Relaxed structures from a DFT study of the asymmetric 78.6° tilt grain boundary about [110], (0 0 1)/(-7 7 2) in fcc Cu

They can include metastable forms and reference structures, such as a clean host or a free molecule. Learned potentials proposed many of the starting structures, and made any amorphous part.

A form of the boundary (Cu332), relaxed in r2SCAN:
332
Lattice="5.0567 0 -0.0007 0 25.4095 -0.0058 2.5128 -6.9907 29.9815" pbc="T T T"
Cu 0.631 17.231 0.743
Cu 3.16 17.231 0.743
Cu 0.635 1.793 0.842
Cu 3.163 1.793 0.842
Cu 0.631 14.671 0.804
Cu 3.159 14.671 0.804
Cu 0.632 19.749 0.769
Cu 3.16 19.749 0.77
Cu 0.632 12.079 0.91
Cu 3.16 12.079 0.91
Cu 0.63 22.28 0.854
Cu 3.159 22.28 0.854
Cu 0.63 24.766 0.935
Cu 3.158 24.766 0.935
Cu 0.634 4.417 0.98
Cu 3.162 4.417 0.98
Cu 0.633 9.484 1.016
Cu 3.161 9.484 1.016
Cu 0.632 6.923 1.075
Cu 3.161 6.923 1.075
Cu 1.9 2.967 2.522
Cu 4.429 2.967 2.522
Cu 1.895 15.994 2.548
Cu 4.424 15.994 2.548
Cu 1.895 18.522 2.542
Cu 4.423 18.522 2.542
Cu 1.894 13.43 2.619
Cu 4.423 13.43 2.619
Cu 1.894 21.037 2.594
Cu 4.422 21.037 2.594
Cu 1.894 0.537 2.731
Cu 4.423 0.537 2.731
Cu 1.894 10.828 2.726
Cu 4.423 10.828 2.726
Cu 1.896 8.222 2.844
Cu 4.424 8.222 2.844
Cu 1.893 23.535 2.766
Cu 4.422 23.535 2.766
Cu 1.898 5.638 2.9
Cu 4.426 5.638 2.9
Cu 0.636 3.93 4.27
Cu 3.164 3.93 4.27
Cu 0.63 14.782 4.35
Cu 3.158 14.782 4.35
Cu 0.629 17.317 4.322
Cu 3.158 17.317 4.322
Cu 0.63 12.196 4.421
Cu 3.158 12.196 4.421
Cu 0.63 19.823 4.35
Cu 3.158 19.823 4.35
Cu 0.63 9.598 4.547
Cu 3.159 9.598 4.547
Cu 0.627 22.258 4.472
Cu 3.156 22.257 4.472
Cu 0.633 6.999 4.695
Cu 3.162 6.999 4.695
Cu 0.63 -0.518 4.786
Cu 3.159 -0.518 4.786
Cu 1.898 1.748 4.783
Cu 4.426 1.748 4.782
Cu 1.898 5.155 5.858
Cu 4.427 5.155 5.858
Cu 1.893 13.568 6.126
Cu 4.422 13.568 6.126
Cu 1.892 16.135 6.104
Cu 4.421 16.135 6.104
Cu 1.892 18.675 6.107
Cu 4.421 18.675 6.107
Cu 1.894 10.998 6.238
Cu 4.422 10.998 6.238
Cu 1.891 23.262 6.336
Cu 4.419 23.262 6.336
Cu 1.896 8.423 6.404
Cu 4.424 8.423 6.404
Cu 0.633 2.953 6.551
Cu 3.161 2.953 6.551
Cu 0.626 20.988 6.663
Cu 3.155 20.988 6.663
Cu 1.892 0.712 7.038
Cu 4.421 0.712 7.037
Cu 0.632 6.492 7.408
Cu 3.16 6.492 7.408
Cu 3.157 12.398 7.933
Cu 5.686 12.398 7.933
Cu 3.156 14.929 7.857
Cu 5.684 14.929 7.857
Cu 3.154 17.454 7.917
Cu 5.682 17.454 7.917
Cu 3.159 9.84 8.085
Cu 5.687 9.84 8.085
Cu 3.154 -1.13 8.171
Cu 5.683 -1.13 8.171
Cu 1.894 4.351 8.193
Cu 4.422 4.351 8.193
Cu 1.89 19.559 8.36
Cu 4.418 19.56 8.359
Cu 1.89 22.145 8.691
Cu 4.418 22.145 8.691
Cu 3.153 2.194 8.877
Cu 5.681 2.194 8.877
Cu 1.893 7.861 8.988
Cu 4.422 7.861 8.988
Cu 1.889 16.208 9.644
Cu 4.417 16.206 9.645
Cu 1.893 11.253 9.749
Cu 4.422 11.252 9.749
Cu 1.892 13.802 9.655
Cu 4.42 13.801 9.654
Cu 1.889 0.237 9.792
Cu 4.417 0.237 9.792
Cu 3.156 5.781 9.803
Cu 5.684 5.781 9.803
Cu 3.153 20.533 10.173
Cu 5.682 20.533 10.173
Cu 3.153 -1.848 10.568
Cu 5.682 -1.848 10.568
Cu 1.888 3.68 10.569
Cu 4.416 3.68 10.569
Cu 3.156 9.259 10.592
Cu 5.684 9.259 10.592
Cu 1.888 18.375 10.758
Cu 4.417 18.374 10.756
Cu 3.151 1.679 11.423
Cu 5.679 1.679 11.423
Cu 1.89 7.214 11.411
Cu 4.419 7.214 11.411
Cu 3.155 12.685 11.378
Cu 5.683 12.685 11.378
Cu 3.153 16.306 11.778
Cu 5.682 16.306 11.778
Cu 1.889 21.816 11.79
Cu 4.417 21.816 11.79
Cu 3.151 5.144 12.215
Cu 5.679 5.144 12.215
Cu 1.89 10.711 12.204
Cu 4.418 10.711 12.204
Cu 1.887 -0.334 12.268
Cu 4.415 -0.334 12.268
Cu 3.153 19.73 12.53
Cu 5.681 19.73 12.53
Cu 1.889 14.338 12.752
Cu 4.418 14.338 12.753
Cu 3.153 8.687 13.009
Cu 5.681 8.687 13.009
Cu 1.885 3.125 13.066
Cu 4.414 3.125 13.066
Cu 3.152 -2.18 13.345
Cu 5.68 -2.18 13.345
Cu 1.888 17.742 13.388
Cu 4.417 17.742 13.388
Cu 1.886 6.629 13.82
Cu 4.414 6.629 13.82
Cu 3.153 12.305 13.757
Cu 5.682 12.305 13.757
Cu 3.149 1.142 13.946
Cu 5.678 1.142 13.946
Cu 1.887 21.178 14.187
Cu 4.416 21.178 14.187
Cu 3.153 15.811 14.371
Cu 5.681 15.811 14.371
Cu 1.888 10.239 14.588
Cu 4.416 10.239 14.588
Cu 3.149 4.583 14.685
Cu 5.677 4.583 14.685
Cu 1.886 -0.75 14.949
Cu 4.414 -0.75 14.949
Cu 3.152 19.162 15.031
Cu 5.68 19.162 15.031
Cu 1.888 13.828 15.295
Cu 4.417 13.828 15.295
Cu 3.15 8.173 15.392
Cu 5.678 8.173 15.392
Cu 1.884 2.601 15.61
Cu 4.413 2.601 15.61
Cu 3.15 -2.766 15.794
Cu 5.678 -2.766 15.794
Cu 1.888 17.27 16.034
Cu 4.417 17.27 16.034
Cu 1.884 6.107 16.223
Cu 4.412 6.107 16.223
Cu 3.151 11.783 16.161
Cu 5.68 11.783 16.161
Cu 3.149 0.67 16.592
Cu 5.677 0.67 16.592
Cu 1.885 20.592 16.635
Cu 4.414 20.592 16.635
Cu 3.152 15.286 16.914
Cu 5.68 15.287 16.914
Cu 1.884 9.724 16.971
Cu 4.413 9.724 16.971
Cu 3.148 4.074 17.228
Cu 5.676 4.074 17.228
Cu 1.885 -1.318 17.45
Cu 4.413 -1.318 17.45
Cu 3.15 18.746 17.712
Cu 5.679 18.746 17.712
Cu 3.147 7.701 17.776
Cu 5.676 7.701 17.776
Cu 1.887 13.268 17.765
Cu 4.415 13.268 17.765
Cu 3.148 -3.404 18.19
Cu 5.677 -3.404 18.19
Cu 1.884 2.106 18.202
Cu 4.412 2.106 18.202
Cu 1.883 5.727 18.602
Cu 4.411 5.727 18.602
Cu 3.147 11.198 18.569
Cu 5.676 11.198 18.569
Cu 1.887 16.733 18.557
Cu 4.415 16.733 18.557
Cu 3.149 0.037 19.224
Cu 5.677 0.037 19.223
Cu 1.881 9.153 19.388
Cu 4.41 9.153 19.388
Cu 3.15 14.732 19.411
Cu 5.678 14.732 19.411
Cu 1.884 20.26 19.412
Cu 4.412 20.26 19.412
Cu 1.884 -2.121 19.807
Cu 4.412 -2.121 19.807
Cu 3.144 7.159 20.231
Cu 5.672 7.159 20.231
Cu 1.881 12.631 20.177
Cu 4.41 12.631 20.177
Cu 3.149 18.175 20.188
Cu 5.677 18.175 20.188
Cu 3.148 2.206 20.336
Cu 5.677 2.204 20.336
Cu 3.145 4.611 20.326
Cu 5.674 4.61 20.325
Cu 3.144 10.551 20.992
Cu 5.672 10.551 20.992
Cu 1.884 16.218 21.104
Cu 4.412 16.218 21.103
Cu 3.147 -3.733 21.289
Cu 5.676 -3.733 21.289
Cu 3.148 -1.148 21.621
Cu 5.676 -1.147 21.621
Cu 3.143 14.06 21.787
Cu 5.672 14.061 21.787
Cu 1.883 19.542 21.809
Cu 4.411 19.542 21.809
Cu 1.879 8.571 21.895
Cu 4.407 8.571 21.895
Cu 1.879 6.013 22.047
Cu 4.408 6.013 22.047
Cu 1.884 0.958 22.063
Cu 4.412 0.958 22.063
Cu 1.881 3.482 22.124
Cu 4.41 3.482 22.124
Cu 4.406 11.92 22.572
Cu 6.934 11.92 22.572
Cu 3.145 17.7 22.943
Cu 5.673 17.7 22.942
Cu 4.411 -2.576 23.317
Cu 6.939 -2.577 23.317
Cu 4.405 15.459 23.429
Cu 6.933 15.459 23.429
Cu 3.146 -4.85 23.644
Cu 5.675 -4.85 23.644
Cu 3.142 9.989 23.576
Cu 5.67 9.989 23.576
Cu 3.143 7.414 23.742
Cu 5.672 7.414 23.742
Cu 3.145 -0.263 23.873
Cu 5.674 -0.263 23.873
Cu 3.145 2.277 23.876
Cu 5.673 2.276 23.876
Cu 3.144 4.844 23.854
Cu 5.672 4.844 23.854
Cu 3.139 13.257 24.122
Cu 5.667 13.257 24.122
Cu 3.139 16.664 25.198
Cu 5.668 16.664 25.198
Cu 4.407 18.93 25.194
Cu 6.935 18.93 25.194
Cu 4.404 11.413 25.285
Cu 6.932 11.413 25.285
Cu 4.407 8.814 25.433
Cu 6.936 8.814 25.433
Cu 4.41 -3.846 25.509
Cu 6.938 -3.846 25.509
Cu 4.408 -1.411 25.63
Cu 6.936 -1.411 25.63
Cu 4.407 3.63 25.631
Cu 6.936 3.63 25.631
Cu 4.407 6.216 25.559
Cu 6.936 6.216 25.559
Cu 4.408 1.095 25.658
Cu 6.936 1.095 25.658
Cu 4.402 14.482 25.71
Cu 6.93 14.481 25.71
Cu 3.141 10.19 27.136
Cu 5.67 10.19 27.136
Cu 3.139 12.774 27.08
Cu 5.668 12.774 27.08
Cu 3.144 -5.123 27.214
Cu 5.672 -5.123 27.214
Cu 3.143 17.875 27.25
Cu 5.672 17.875 27.25
Cu 3.143 7.584 27.254
Cu 5.671 7.584 27.254
Cu 3.143 -2.625 27.386
Cu 5.672 -2.625 27.386
Cu 3.142 -0.11 27.438
Cu 5.671 -0.11 27.438
Cu 3.142 2.418 27.432
Cu 5.671 2.418 27.432
Cu 3.143 4.982 27.361
Cu 5.671 4.982 27.361
Cu 3.137 15.445 27.458
Cu 5.665 15.445 27.458
Cu 4.405 11.489 28.905
Cu 6.933 11.489 28.905
Cu 4.408 -6.355 29.045
Cu 6.936 -6.355 29.045
Cu 4.405 8.928 28.964
Cu 6.933 8.928 28.964
Cu 4.403 13.995 29
Cu 6.932 13.995 29
Cu 4.407 -3.868 29.126
Cu 6.936 -3.868 29.126
Cu 4.406 6.333 29.07
Cu 6.934 6.333 29.07
Cu 4.403 16.619 29.138
Cu 6.931 16.619 29.138
Cu 4.406 -1.337 29.211
Cu 6.934 -1.337 29.211
Cu 4.406 1.181 29.238
Cu 6.934 1.181 29.238
Cu 4.407 3.741 29.177
Cu 6.935 3.741 29.177
